Relaxed point defects in W3O8Zn3 (R-3m)

Each is one defect in a periodic cell, named by the atoms that it adds and removes. Nearby atoms may have rearranged, and its site needn't be the most stable one. Unless it was free, the lattice is the bulk crystal's, which may come from another functional.

One interstitial Zn atom (O48W18Zn19, charge -1, atomic moments summing to 0.8 μB), loosely relaxed in r2SCAN:
85
Lattice="-8.643 -4.9901 0 -8.643 4.9901 0 -2.881 -1.6634 -10.784" pbc="T T T"
Zn -8.64 -1.673 -10.78
Zn -8.66 -4.962 -9.983
Zn -11.493 0.003 -9.984
Zn -5.752 -0.03 -9.991
O -5.747 -3.248 -9.691
O -8.682 1.592 -9.699
O -11.49 -3.326 -9.641
O -14.378 -3.202 -9.416
O -15.73 -0.894 -9.415
O -13.069 -0.899 -9.412
O -7.345 -0.89 -9.365
O -11.543 1.815 -9.377
O -8.634 -3.169 -9.307
O -18.845 -0.903 -9.334
O -9.951 -0.92 -9.331
O -4.169 -0.878 -9.348
W -16.037 -2.657 -8.27
W -14.37 0.261 -8.256
W -12.769 -2.598 -8.194
W -6.983 -2.563 -8.182
W -4.497 -2.573 -8.176
W -8.653 0.201 -8.156
W -9.911 2.342 -8.205
W -11.52 -4.758 -8.145
W -10.275 -2.595 -8.14
O -14.408 -1.657 -7.337
O -11.529 3.315 -7.099
O -8.632 -1.65 -7.018
O -17.327 -1.82 -6.865
O -7.095 -4.017 -6.831
O -13.058 0.89 -6.764
O -7.289 0.905 -6.758
O -12.893 -4.086 -6.735
O -10.207 -4.055 -6.721
O -11.547 -1.743 -6.733
O -5.746 -1.742 -6.733
O -10.001 0.885 -6.731
Zn -15.803 -0.791 -6.039
Zn -11.547 0.012 -5.816
Zn -5.77 0.033 -5.817
Zn -9.378 -5.219 -5.399
Zn -11.564 -3.283 -5.404
Zn -14.387 1.663 -5.408
Zn -8.617 1.672 -5.401
Zn -8.626 -1.695 -4.987
Zn -11.484 3.312 -4.983
Zn -14.378 -1.689 -4.589
O -10.151 -2.567 -4.051
O -7.093 -2.56 -4.074
O -4.377 -2.528 -4.073
O -8.634 0.068 -4.063
O -12.825 -2.571 -4.035
O -2.872 0.129 -4.03
O -14.318 0.194 -3.963
O -9.96 2.388 -4.022
O -7.318 2.321 -3.946
O -11.512 -0.006 -3.761
O -5.751 0 -3.765
O -8.648 -4.983 -3.54
W -10.264 -4.042 -2.587
W -6.985 -4.013 -2.597
W -11.499 -1.884 -2.629
W -5.745 -1.863 -2.649
W -9.882 0.902 -2.626
W -7.413 0.878 -2.597
W -4.114 0.94 -2.616
W -13.12 1.003 -2.609
W -8.644 3.061 -2.577
O -12.835 -0.743 -1.478
O -4.442 -0.745 -1.451
O -5.771 1.502 -1.462
O -8.634 -3.454 -1.415
O -15.941 -0.762 -1.439
O -10.212 -0.792 -1.442
O -7.041 -0.799 -1.412
O -11.48 1.515 -1.443
O -9.949 4.232 -1.408
O -11.532 -3.315 -1.128
O -5.731 -3.271 -1.128
O -8.65 1.599 -1.114
Zn -14.377 -1.679 -0.838
Zn -8.634 -1.653 -0.781
Zn -11.524 3.325 -0.831
Zn -8.617 -4.975 -0.005
Zn -11.517 -0.002 -0.025

One interstitial Zn atom (O48W18Zn19, charge -5, atomic moments summing to 0.9 μB), loosely relaxed in r2SCAN:
85
Lattice="-8.643 -4.9901 0 -8.643 4.9901 0 -2.881 -1.6634 -10.784" pbc="T T T"
Zn -14.414 -1.677 -10.764
Zn -8.65 -1.678 -10.768
Zn -4.067 -1.533 -10.552
Zn -19.102 -1.54 -10.351
Zn -11.512 -0.075 -10.005
Zn -17.193 -0.039 -9.992
Zn -5.856 -0.05 -9.986
O -11.525 -3.38 -9.591
O -14.449 1.524 -9.561
O -8.543 1.518 -9.543
O -14.365 -3.206 -9.364
O -13.107 -0.934 -9.357
O -9.928 -0.943 -9.35
O -8.651 -3.217 -9.336
O -15.682 -0.996 -9.281
O -7.364 -1.021 -9.306
O -11.523 1.363 -8.796
O -18.341 -0.65 -8.538
O -4.699 -0.611 -8.512
W -11.525 -4.895 -8.068
W -15.963 -2.738 -8.071
W -7.036 -2.722 -8.091
W -12.738 -2.603 -8.113
W -10.297 -2.611 -8.11
W -8.562 0.13 -8.07
W -14.436 0.152 -8.083
W -13.106 2.387 -8.079
W -9.879 2.342 -8.044
O -14.377 -1.716 -6.973
O -8.641 -1.749 -6.975
O -11.505 3.273 -6.871
O -13.081 0.817 -6.675
O -9.949 0.762 -6.66
O -12.859 -4.062 -6.633
O -10.195 -4.067 -6.633
O -17.179 -1.871 -6.62
O -5.818 -1.858 -6.647
O -11.516 -1.724 -6.645
O -15.763 0.797 -6.599
O -7.248 0.776 -6.569
Zn -17.342 -0.069 -5.927
Zn -5.68 -0.075 -5.869
Zn -11.525 0.017 -5.831
Zn -11.541 -3.271 -5.402
Zn -14.395 1.628 -5.389
Zn -8.631 1.57 -5.379
Zn -8.643 -1.66 -5.012
Zn -14.437 -1.639 -5.01
Zn -2.862 -1.623 -4.919
O -12.914 -2.469 -4.128
O -10.197 -2.459 -4.111
O -7.105 -2.489 -4.115
O -4.403 -2.495 -4.127
O -8.651 0.05 -4.052
O -14.365 0.113 -4.077
O -2.941 0.151 -4.097
O -10.004 2.415 -4.125
O -7.265 2.421 -4.112
O -8.656 -4.945 -3.878
O -5.77 0.041 -3.777
O -11.531 0.069 -3.777
W -8.639 3.138 -2.755
W -10.295 -3.984 -2.724
W -7.02 -4 -2.715
W -11.564 -1.812 -2.695
W -5.754 -1.83 -2.689
W -13.143 1.018 -2.665
W -9.902 0.961 -2.653
W -7.391 0.956 -2.653
W -4.171 1.03 -2.678
O -1.434 -0.816 -1.857
O -8.657 -3.306 -1.751
O -15.86 -0.815 -1.838
O -12.861 -0.695 -1.489
O -10.211 -0.733 -1.459
O -7.098 -0.74 -1.457
O -4.461 -0.696 -1.515
O -11.523 1.613 -1.48
O -5.785 1.605 -1.468
O -11.567 -3.205 -1.22
O -5.751 -3.236 -1.201
O -8.645 1.747 -1.175
Zn -8.657 -1.674 -0.727
Zn -14.453 -1.54 -0.697
Zn -2.88 -1.53 -0.723

One interstitial W atom (O48W19Zn18, charge +2), loosely relaxed in r2SCAN:
85
Lattice="-8.643 -4.9901 0 -8.643 4.9901 0 -2.881 -1.6634 -10.784" pbc="T T T"
Zn -8.18 -4.723 -10.316
Zn -11.542 -0.001 -9.989
Zn -5.771 -0.018 -9.988
O -11.494 -3.366 -9.56
O -8.692 -3 -9.624
O -15.586 -1.038 -9.621
O -14.496 1.61 -9.622
O -8.66 1.706 -9.559
O -18.79 -0.869 -9.424
O -14.367 -3.247 -9.186
O -13.051 -0.932 -9.203
O -7.332 -0.86 -9.205
O -4.24 -0.948 -9.243
O -9.995 -0.841 -9.188
O -11.584 1.79 -9.244
W -11.487 -4.878 -8.097
W -12.74 -2.647 -8.074
W -10.163 -2.626 -8.11
W -7.156 -2.631 -8.149
W -15.997 -2.502 -8.106
W -14.497 0.108 -8.149
W -8.658 0.268 -8.074
W -13.245 2.331 -8.114
W -9.967 2.468 -8.097
W -17.454 -0.102 -7.936
O -14.39 -1.685 -6.975
O -8.654 -1.644 -6.974
O -11.604 3.279 -6.98
O -12.918 -4.189 -6.76
O -5.856 -1.79 -6.769
O -13.118 0.809 -6.77
O -10.085 0.883 -6.759
O -11.488 -1.77 -6.729
O -15.904 0.795 -6.662
O -7.273 0.912 -6.73
O -10.125 -4.169 -6.578
O -17.315 -1.699 -6.576
Zn -11.57 -0.021 -5.81
Zn -5.8 -0.034 -5.81
Zn -8.583 -4.952 -5.38
Zn -11.588 -3.338 -5.386
Zn -14.435 1.644 -5.425
Zn -8.683 1.611 -5.386
Zn -14.449 -1.699 -4.939
Zn -8.694 -1.686 -4.939
Zn -11.533 3.319 -4.936
O -13.09 2.421 -4.154
O -12.905 -2.565 -4.091
O -10.196 -2.596 -4.065
O -7.168 -2.601 -4.118
O -14.478 0.081 -4.12
O -8.672 0.084 -4.091
O -2.892 0.091 -4.065
O -10.009 2.437 -4.063
O -7.344 2.445 -4.065
O -11.545 -0.029 -3.805
O -5.795 -0.008 -3.805
O -17.334 -0.031 -3.572
W -11.561 -1.898 -2.663
W -5.789 -1.888 -2.723
W -13.172 0.916 -2.725
W -9.926 0.91 -2.665
W -7.422 0.914 -2.665
W -4.171 0.926 -2.665
W -10.321 -4.058 -2.599
W -15.68 0.925 -2.647
W -8.672 3.068 -2.597
O -12.872 -0.772 -1.53
O -10.198 -0.807 -1.477
O -7.103 -0.785 -1.532
O -4.474 -0.791 -1.531
O -11.564 1.509 -1.533
O -5.796 1.55 -1.48
O -8.667 -3.477 -1.442
O -15.986 -0.78 -1.439
O -9.985 4.213 -1.4
O -14.403 1.662 -1.265
O -11.595 -3.325 -1.143
O -8.675 1.597 -1.144
Zn -11.557 3.307 -0.804
Zn -8.609 -1.687 -0.729
Zn -14.407 -1.624 -0.729
Zn -11.405 -0.122 -0.073
Zn -5.807 0.164 -0.073
Zn -8.666 4.975 -0.002

One interstitial W atom (O48W19Zn18, charge +4), loosely relaxed in r2SCAN:
85
Lattice="-8.643 -4.9901 0 -8.643 4.9901 0 -2.881 -1.6634 -10.784" pbc="T T T"
Zn -8.726 -1.673 -10.77
Zn -3.337 -1.683 -10.771
Zn -14.269 -1.645 -10.777
W -18.149 -1.747 -10.705
Zn -11.557 0.034 -10.068
Zn -5.746 0.02 -10.001
Zn -8.238 -4.634 -9.867
O -8.621 1.629 -9.749
O -11.519 -3.255 -9.59
O -5.754 -3.272 -9.569
O -14.397 -3.189 -9.275
O -8.663 -2.963 -9.289
O -15.641 -0.917 -9.3
O -13.091 -0.855 -9.28
O -10 -0.802 -9.257
O -4.195 -0.858 -9.222
O -7.292 -0.827 -9.222
O -9.975 -5.605 -9.135
O -11.598 1.722 -9.129
W -16.007 -2.579 -8.16
W -9.943 2.497 -8.183
W -11.5 -4.685 -8.085
W -12.789 -2.547 -8.104
W -10.298 -2.506 -8.076
W -7.005 -2.546 -8.051
W -8.639 0.218 -8.15
W -14.402 0.261 -8.067
W -4.506 -2.572 -8.042
O -14.434 -1.648 -7.003
O -8.639 -1.578 -6.98
O -2.843 -1.609 -6.994
O -10.071 0.884 -6.886
O -17.263 -1.696 -6.808
O -7.262 0.882 -6.829
O -12.914 -4.075 -6.721
O -10.159 -4.022 -6.673
O -11.559 -1.703 -6.68
O -7.116 -4.061 -6.643
O -5.768 -1.754 -6.62
O -13.076 0.92 -6.641
Zn -8.653 -4.969 -5.814
Zn -11.533 0.037 -5.792
Zn -5.758 0.027 -5.793
Zn -8.699 1.68 -5.492
Zn -11.552 -3.313 -5.399
Zn -5.787 -3.336 -5.303
Zn -14.405 -1.695 -4.987
Zn -8.663 -1.7 -4.973
Zn -11.524 3.322 -4.987
O -8.689 0.085 -4.171
O -7.3 2.353 -4.16
O -12.892 -2.594 -4.101
O -10.184 -2.568 -4.075
O -2.883 0.079 -4.105
O -10.007 2.413 -4.111
O -14.383 0.039 -4.012
O -13.023 2.446 -3.97
O -7.177 -2.557 -3.944
O -5.762 -0.089 -3.793
O -17.261 -0.047 -3.794
O -11.548 -0.017 -3.782
W -10.265 -4.086 -2.699
W -11.529 -1.921 -2.675
W -7.423 0.844 -2.74
W -9.912 0.896 -2.713
W -4.13 0.872 -2.689
W -8.614 3.03 -2.726
W -5.772 -1.896 -2.628
W -15.685 0.859 -2.638
W -13.134 0.912 -2.636
O -8.684 -3.439 -1.606
O -15.724 -0.995 -1.638
O -9.948 4.164 -1.553
O -7.132 -0.868 -1.541
O -10.205 -0.793 -1.52
O -4.425 -0.85 -1.526
O -5.829 1.259 -1.462
O -11.505 1.54 -1.53
O -12.74 -0.689 -1.413
O -11.506 -3.391 -1.174
O -8.641 1.595 -1.23
Zn -13.975 -2.025 -1.131
O -14.426 1.598 -1.061
Zn -11.506 3.304 -0.76
Zn -8.684 -1.703 -0.744

One interstitial W atom (O48W19Zn18, charge -2), loosely relaxed in r2SCAN:
85
Lattice="-8.643 -4.9901 0 -8.643 4.9901 0 -2.881 -1.6634 -10.784" pbc="T T T"
Zn -11.589 3.249 -10.746
Zn -5.747 -0.038 -9.961
Zn -11.52 0.051 -9.999
Zn -17.233 -0.018 -9.858
O -11.469 -3.383 -9.673
O -15.527 -0.948 -9.594
O -8.626 1.758 -9.646
O -10.297 -5.915 -9.527
O -5.85 -3.351 -9.525
O -8.648 -3.071 -9.499
O -14.331 -3.221 -9.367
O -12.982 -0.977 -9.349
O -7.33 -0.864 -9.302
O -9.957 -0.832 -9.347
O -4.254 -0.957 -9.22
O -11.61 1.781 -9.193
W -11.462 -4.81 -8.162
W -12.717 -2.661 -8.182
W -10.237 -2.608 -8.203
W -15.935 -2.529 -8.191
W -8.693 0.287 -8.17
W -9.905 2.491 -8.152
W -14.416 0.089 -8.133
W -7.142 -2.567 -8.046
W -4.615 -2.637 -8.04
O -14.232 -1.823 -7.123
O -8.749 -1.487 -7.11
W -16.787 -0.121 -7.096
O -2.904 -1.674 -6.983
O -7.218 0.827 -6.869
O -11.489 -1.775 -6.773
O -10.074 0.888 -6.784
O -12.812 -4.143 -6.736
O -10.191 -4.032 -6.744
O -13.096 0.796 -6.685
O -8.613 2.915 -6.669
O -5.766 -1.701 -6.646
O -7.637 -3.362 -6.243
Zn -11.532 -0.059 -5.835
Zn -5.722 0.071 -5.816
Zn -5.849 -3.37 -5.376
Zn -11.554 -3.267 -5.403
Zn -8.606 1.457 -5.405
Zn -15.139 -1.15 -5.336
Zn -8.552 -1.892 -5.067
Zn -9.38 -5.268 -5.048
Zn -11.567 3.227 -4.997
O -8.568 0.014 -4.099
O -2.725 0.048 -4.072
O -13.054 2.39 -4.098
O -7.27 2.441 -4.08
O -9.937 2.454 -4.074
O -12.801 -2.58 -4.046
O -10.086 -2.62 -4.04
O -14.401 0.109 -3.969
O -7.078 -2.544 -3.873
O -11.462 -0.024 -3.798
O -5.682 -0.017 -3.778
O -17.204 0.004 -3.378
W -11.476 -1.915 -2.669
W -9.82 0.897 -2.679
W -7.322 0.909 -2.683
W -4.06 0.931 -2.66
W -5.658 -1.896 -2.598
W -13.076 0.931 -2.633
W -8.572 3.051 -2.585
W -10.219 -4.054 -2.533
W -15.564 0.942 -2.495
O -12.754 -0.798 -1.503
O -10.113 -0.792 -1.515
O -6.995 -0.754 -1.477
O -4.352 -0.754 -1.46
O -11.409 1.506 -1.504
O -5.692 1.525 -1.503
O -15.911 -0.831 -1.39
O -8.599 -3.475 -1.349
O -9.935 4.158 -1.348
O -8.573 1.577 -1.162
O -11.517 -3.314 -1.127
O -14.242 1.674 -1.078
Zn -14.305 -1.666 -0.777
Zn -8.542 -1.65 -0.795
Zn -11.523 3.257 -0.691
Zn -11.368 -0.071 -0.07
Zn -5.703 0.074 -0.031

One interstitial W atom (O48W19Zn18, charge -4), loosely relaxed in r2SCAN:
85
Lattice="-8.643 -4.9901 0 -8.643 4.9901 0 -2.881 -1.6634 -10.784" pbc="T T T"
Zn -17.147 -0.069 -10.005
Zn -11.447 -0.019 -9.954
Zn -5.71 -0.005 -9.989
O -15.492 -1.033 -9.706
O -8.589 1.693 -9.719
O -11.36 -3.328 -9.619
O -5.793 -3.242 -9.645
O -8.547 -3.136 -9.46
O -18.828 -0.916 -9.531
O -7.358 -0.775 -9.451
O -12.933 -1.041 -9.382
O -4.146 -0.862 -9.357
O -11.541 1.794 -9.434
O -14.282 -3.24 -9.27
O -9.886 -0.898 -9.319
W -14.352 0.181 -8.254
W -9.89 2.396 -8.272
W -11.403 -4.79 -8.158
W -15.978 -2.501 -8.248
W -8.605 0.299 -8.178
W -13.147 2.386 -8.168
W -12.664 -2.64 -8.142
W -10.095 -2.603 -8.124
W -6.988 -2.409 -8.126
W -8 -4.474 -7.385
O -11.505 3.29 -7.279
O -14.289 -1.68 -7.111
O -8.581 -1.453 -6.985
O -17.358 -1.819 -6.872
O -11.437 -1.726 -6.764
O -13.059 0.84 -6.752
O -10 0.925 -6.77
O -7.259 1.008 -6.758
O -12.823 -4.142 -6.739
O -5.704 -1.669 -6.705
O -10.184 -4.06 -6.603
Zn -11.521 0.056 -5.85
Zn -5.748 0.072 -5.845
Zn -6.084 -3.511 -5.648
O -16.166 -0.111 -5.625
Zn -11.584 -3.283 -5.385
Zn -8.686 1.711 -5.43
Zn -18.093 -0.567 -5.293
Zn -14.675 -1.462 -5.12
Zn -8.632 -1.668 -4.991
Zn -2.894 -1.646 -5.019
O -4.434 -2.54 -4.157
O -7.093 -2.556 -4.134
O -12.925 -2.466 -4.094
O -10.162 -2.535 -4.076
O -8.609 0.112 -4.09
O -7.324 2.462 -4.052
O -14.311 0.153 -4.02
O -2.968 0.215 -3.979
O -9.956 2.354 -3.941
O -11.475 0.029 -3.802
O -5.76 0.054 -3.805
O -8.708 -4.979 -3.462
W -5.735 -1.855 -2.729
W -11.534 -1.832 -2.686
W -13.113 1.018 -2.697
W -7.363 0.954 -2.658
W -10.312 -3.996 -2.591
W -6.987 -4.007 -2.647
W -9.827 0.911 -2.62
W -4.16 1.044 -2.64
W -8.631 3.098 -2.569
O -8.637 -3.424 -1.451
O -10.143 -0.827 -1.473
O -15.926 -0.728 -1.451
O -12.812 -0.692 -1.535
O -7.024 -0.738 -1.482
O -4.425 -0.711 -1.53
O -11.461 1.554 -1.526
O -5.795 1.57 -1.453
O -1.356 -0.751 -1.403
O -5.704 -3.248 -1.193
O -11.575 -3.224 -1.141
O -8.59 1.614 -1.117
Zn -8.537 -1.658 -0.759
Zn -2.929 -1.667 -0.78
Zn -14.344 -1.599 -0.844
Zn -11.32 -0.116 -0.084
Zn -8.666 -4.978 -0.036
Zn -5.733 0.036 -0.044

One interstitial W atom (O48W19Zn18, charge +1, atomic moments summing to 0.9 μB), loosely relaxed in r2SCAN:
85
Lattice="-8.643 -4.9901 0 -8.643 4.9901 0 -2.881 -1.6634 -10.784" pbc="T T T"
Zn -17.292 -0.005 -10.081
Zn -11.558 0.009 -9.985
Zn -5.77 -0.037 -9.984
O -11.517 -3.35 -9.62
O -8.686 -3.042 -9.613
O -18.984 -0.981 -9.57
O -15.62 -1.014 -9.61
O -14.496 1.607 -9.606
O -8.657 1.678 -9.62
O -14.351 -3.242 -9.263
O -9.981 -0.83 -9.268
O -13.068 -0.921 -9.23
O -7.331 -0.879 -9.231
O -4.265 -0.939 -9.203
O -11.587 1.764 -9.204
W -16 -2.554 -8.172
W -10.206 -2.605 -8.174
W -11.439 -4.838 -8.143
W -7.188 -2.688 -8.148
W -12.772 -2.611 -8.122
W -14.561 0.106 -8.146
W -8.645 0.221 -8.123
W -13.213 2.348 -8.107
W -9.906 2.491 -8.143
W -8.747 -5.05 -7.497
O -14.398 -1.714 -6.995
O -8.68 -1.635 -6.997
O -11.569 3.298 -6.987
O -12.884 -4.151 -6.804
O -5.842 -1.756 -6.823
O -11.524 -1.704 -6.819
O -13.083 0.805 -6.821
O -7.238 0.846 -6.814
O -10.035 0.894 -6.805
O -7.064 -4.078 -6.614
O -10.28 -3.923 -6.641
O -17.18 -1.957 -6.64
Zn -11.541 0.012 -5.845
Zn -5.758 -0.027 -5.845
Zn -11.616 -3.258 -5.381
Zn -8.629 1.543 -5.381
Zn -14.383 1.675 -5.395
Zn -17.477 -0.127 -5.176
Zn -14.46 -1.652 -4.969
Zn -8.659 -1.721 -4.971
Zn -2.869 -1.657 -4.963
O -7.14 -2.58 -4.068
O -12.911 -2.535 -4.098
O -14.448 0.095 -4.069
O -8.65 0.063 -4.097
O -2.861 0.108 -4.071
O -13.06 2.438 -4.137
O -9.979 2.457 -4.07
O -10.174 -2.578 -4.047
O -7.32 2.457 -4.047
O -11.528 -0.012 -3.82
O -5.771 0 -3.82
O -8.663 -5.002 -3.418
W -11.557 -1.882 -2.667
W -5.756 -1.877 -2.693
W -13.146 0.941 -2.692
W -9.905 0.913 -2.672
W -7.406 0.91 -2.667
W -4.16 0.944 -2.672
W -10.323 -4.034 -2.574
W -6.999 -4.041 -2.594
W -8.655 3.056 -2.574
O -12.859 -0.763 -1.528
O -10.21 -0.789 -1.486
O -7.088 -0.777 -1.529
O -4.449 -0.751 -1.531
O -11.517 1.512 -1.532
O -5.787 1.532 -1.49
O -8.67 -3.453 -1.435
O -15.968 -0.794 -1.432
O -10.018 4.195 -1.386
O -14.35 1.694 -1.195
O -11.605 -3.302 -1.14
O -8.661 1.579 -1.141
Zn -8.622 -1.659 -0.774
Zn -2.963 -1.711 -0.764
Zn -14.39 -1.648 -0.774
Zn -11.44 -0.068 -0.076
Zn -5.778 0.108 -0.077
Zn -8.751 4.927 -0.029

One interstitial W atom (O48W19Zn18, charge -1, atomic moments summing to 1 μB), loosely relaxed in r2SCAN:
85
Lattice="-8.643 -4.9901 0 -8.643 4.9901 0 -2.881 -1.6634 -10.784" pbc="T T T"
Zn -11.546 3.26 -10.744
Zn -11.536 0.035 -10.017
Zn -5.753 -0.042 -9.983
Zn -17.221 -0.009 -9.878
O -11.509 -3.386 -9.673
O -8.639 1.727 -9.662
O -15.542 -0.961 -9.574
O -5.85 -3.349 -9.53
O -8.665 -3.091 -9.467
O -10.267 -5.917 -9.45
O -9.978 -0.862 -9.362
O -14.376 -3.23 -9.346
O -12.995 -0.986 -9.345
O -7.331 -0.881 -9.302
O -4.254 -0.963 -9.239
O -11.599 1.765 -9.203
W -11.499 -4.803 -8.161
W -12.749 -2.669 -8.178
W -10.27 -2.609 -8.206
W -15.989 -2.532 -8.198
W -8.708 0.242 -8.189
W -9.904 2.427 -8.163
W -4.608 -2.628 -8.05
W -14.397 0.104 -8.136
W -7.136 -2.573 -8.048
O -14.28 -1.815 -7.126
O -8.758 -1.507 -7.117
W -16.708 -0.105 -7.056
O -11.532 3.308 -6.999
O -7.254 0.856 -6.865
O -10.17 -4.075 -6.77
O -11.509 -1.78 -6.774
O -10.063 0.88 -6.781
O -12.821 -4.141 -6.715
O -17.331 -1.994 -6.666
O -5.76 -1.687 -6.671
O -13.083 0.804 -6.696
O -7.608 -3.345 -6.232
Zn -11.535 -0.063 -5.82
Zn -5.74 0.081 -5.812
Zn -11.55 -3.263 -5.403
Zn -5.824 -3.348 -5.367
Zn -8.611 1.486 -5.403
Zn -15.088 -1.179 -5.278
Zn -9.406 -5.202 -5.049
Zn -8.54 -1.866 -5.044
Zn -11.563 3.22 -5
O -8.565 0.023 -4.104
O -2.701 0.049 -4.088
O -13.044 2.397 -4.092
O -7.266 2.436 -4.082
O -9.931 2.46 -4.077
O -12.802 -2.576 -4.049
O -10.082 -2.622 -4.048
O -14.387 0.12 -3.973
O -7.07 -2.539 -3.872
O -11.46 -0.021 -3.799
O -5.681 -0.017 -3.78
O -17.193 0.004 -3.383
W -11.47 -1.915 -2.673
W -9.817 0.901 -2.681
W -7.32 0.909 -2.684
W -4.055 0.929 -2.668
W -5.653 -1.891 -2.594
W -13.068 0.935 -2.629
W -8.571 3.054 -2.585
W -10.209 -4.054 -2.531
W -15.557 0.947 -2.496
O -12.749 -0.798 -1.504
O -10.118 -0.786 -1.517
O -6.994 -0.756 -1.473
O -4.345 -0.753 -1.457
O -11.404 1.505 -1.495
O -5.682 1.514 -1.508
O -15.907 -0.824 -1.383
O -8.588 -3.478 -1.336
O -9.916 4.167 -1.342
O -8.571 1.577 -1.167
O -11.513 -3.313 -1.135
O -14.237 1.677 -1.076
Zn -14.302 -1.675 -0.801
Zn -8.55 -1.645 -0.801
Zn -11.5 3.267 -0.704
Zn -11.384 -0.072 -0.072
Zn -5.695 0.04 -0.038

One interstitial W atom (O48W19Zn18, charge -3, atomic moments summing to 0.9 μB), loosely relaxed in r2SCAN:
85
Lattice="-8.643 -4.9901 0 -8.643 4.9901 0 -2.881 -1.6634 -10.784" pbc="T T T"
Zn -11.605 3.232 -10.756
Zn -5.744 -0.052 -9.951
Zn -11.522 0.043 -9.991
Zn -17.221 -0.029 -9.837
O -11.457 -3.379 -9.668
O -8.618 1.748 -9.658
O -10.299 -5.924 -9.575
O -15.525 -0.988 -9.624
O -5.876 -3.354 -9.518
O -8.65 -3.077 -9.488
O -14.315 -3.243 -9.358
O -12.981 -0.993 -9.359
O -9.954 -0.83 -9.36
O -7.339 -0.872 -9.33
O -4.242 -0.959 -9.234
O -11.613 1.776 -9.214
W -11.434 -4.824 -8.168
W -12.706 -2.664 -8.178
W -10.236 -2.595 -8.198
W -15.936 -2.544 -8.201
W -8.677 0.287 -8.175
W -9.9 2.508 -8.176
W -14.44 0.069 -8.138
W -4.625 -2.641 -8.045
W -7.148 -2.548 -8.031
O -14.237 -1.836 -7.127
O -8.753 -1.47 -7.099
W -16.793 -0.084 -7.096
O -11.551 3.306 -7.03
O -11.49 -1.769 -6.758
O -7.216 0.836 -6.836
O -10.069 0.904 -6.804
O -12.797 -4.155 -6.743
O -10.181 -4.006 -6.74
O -17.245 -2.063 -6.695
O -13.098 0.801 -6.681
O -5.756 -1.695 -6.631
O -7.639 -3.341 -6.217
Zn -11.528 -0.034 -5.843
Zn -5.711 0.075 -5.811
Zn -5.84 -3.365 -5.384
Zn -11.555 -3.278 -5.397
Zn -8.615 1.467 -5.413
Zn -15.154 -1.13 -5.349
Zn -9.421 -5.359 -5.055
Zn -8.558 -1.892 -5.057
Zn -11.547 3.251 -5.012
O -8.567 0.013 -4.095
O -13.043 2.4 -4.096
O -9.938 2.406 -4.052
O -7.273 2.441 -4.083
O -12.805 -2.574 -4.034
O -10.098 -2.616 -4.039
O -14.394 0.117 -3.973
O -2.787 0.078 -4.028
O -7.071 -2.533 -3.868
O -11.458 -0.024 -3.793
O -5.685 -0.011 -3.767
O -17.209 0.005 -3.394
W -11.475 -1.909 -2.663
W -9.812 0.89 -2.666
W -7.32 0.911 -2.681
W -5.652 -1.894 -2.595
W -13.072 0.937 -2.633
W -4.067 0.945 -2.639
W -8.573 3.049 -2.587
W -10.225 -4.05 -2.537
W -15.563 0.946 -2.501
O -12.751 -0.787 -1.499
O -10.106 -0.804 -1.502
O -6.993 -0.756 -1.473
O -4.35 -0.749 -1.452
O -11.402 1.51 -1.502
O -5.71 1.534 -1.491
O -8.594 -3.476 -1.358
O -15.91 -0.828 -1.401
O -9.948 4.153 -1.359
O -8.567 1.579 -1.156
O -11.511 -3.304 -1.116
O -14.24 1.676 -1.076
Zn -14.303 -1.652 -0.781
Zn -8.531 -1.66 -0.786
Zn -11.529 3.253 -0.672
Zn -11.345 -0.089 -0.066
Zn -5.716 0.069 -0.025

One interstitial O atom (O49W18Zn18, charge -2), loosely relaxed in r2SCAN:
85
Lattice="-8.643 -4.9901 0 -8.643 4.9901 0 -2.881 -1.6634 -10.784" pbc="T T T"
Zn -11.498 -6.639 -10.778
Zn -14.416 -1.674 -10.764
O -14.346 0.172 -10.235
Zn -5.758 -0.123 -9.954
Zn -17.202 0.031 -10.019
Zn -11.631 0.037 -10
O -5.761 -2.39 -9.823
O -11.498 -3.326 -9.573
O -8.671 1.669 -9.588
O -8.644 -3.141 -9.375
O -11.522 1.858 -9.367
O -14.396 -3.194 -9.277
O -18.772 -0.898 -9.298
O -10.043 -0.9 -9.291
O -7.468 -0.769 -9.303
O -4.056 -0.768 -9.286
O -15.94 -0.964 -8.986
O -12.841 -0.963 -8.922
W -6.971 -2.507 -8.205
W -4.556 -2.506 -8.193
W -14.4 0.153 -8.231
W -11.43 -4.786 -8.081
W -16.056 -2.671 -8.051
W -10.243 -2.618 -8.092
W -8.733 0.205 -8.097
W -9.922 2.377 -8.095
W -12.749 -2.681 -8.03
O -8.662 -1.673 -7
O -11.504 3.315 -6.99
O -14.404 -1.763 -6.923
O -15.769 0.864 -6.882
O -13.063 0.874 -6.851
O -5.773 -1.798 -6.652
O -7.31 0.781 -6.677
O -12.839 -4.209 -6.645
O -10.095 -4.107 -6.616
O -17.292 -1.807 -6.646
O -11.502 -1.817 -6.63
O -10.064 0.881 -6.633
Zn -11.597 -0.022 -5.858
Zn -5.761 -0.053 -5.784
Zn -17.214 -0.025 -5.837
Zn -14.444 1.585 -5.477
Zn -11.488 -3.379 -5.354
Zn -8.641 1.607 -5.384
Zn -14.393 -1.724 -4.956
Zn -8.658 -1.692 -5.006
Zn -11.521 3.298 -4.987
O -13.088 2.418 -4.164
O -12.865 -2.581 -4.064
O -7.137 -2.583 -4.137
O -8.623 0.049 -4.076
O -14.438 0.067 -4.131
O -9.98 2.438 -4.109
O -7.278 2.415 -4.092
O -10.154 -2.561 -4.045
O -2.877 0.057 -4.036
O -11.539 -0.051 -3.832
O -17.283 -0.017 -3.785
O -5.758 -0.01 -3.768
W -5.772 -1.909 -2.707
W -15.664 0.93 -2.678
W -13.164 0.925 -2.737
W -9.897 0.922 -2.705
W -7.393 0.929 -2.65
W -8.64 3.086 -2.674
W -10.267 -4.07 -2.634
W -11.523 -1.902 -2.642
W -4.129 0.919 -2.632
O -11.539 1.642 -1.878
O -8.64 -3.468 -1.456
O -15.96 -0.777 -1.489
O -7.086 -0.789 -1.481
O -4.455 -0.803 -1.54
O -12.829 -0.732 -1.453
O -9.954 4.201 -1.517
O -10.224 -0.74 -1.443
O -5.762 1.515 -1.447
O -14.375 1.654 -1.198
O -8.68 1.651 -1.169
O -11.521 -3.337 -1.137
Zn -14.398 -1.658 -0.753
Zn -8.649 -1.66 -0.736
Zn -11.53 3.273 -0.717
Zn -5.793 0.001 0
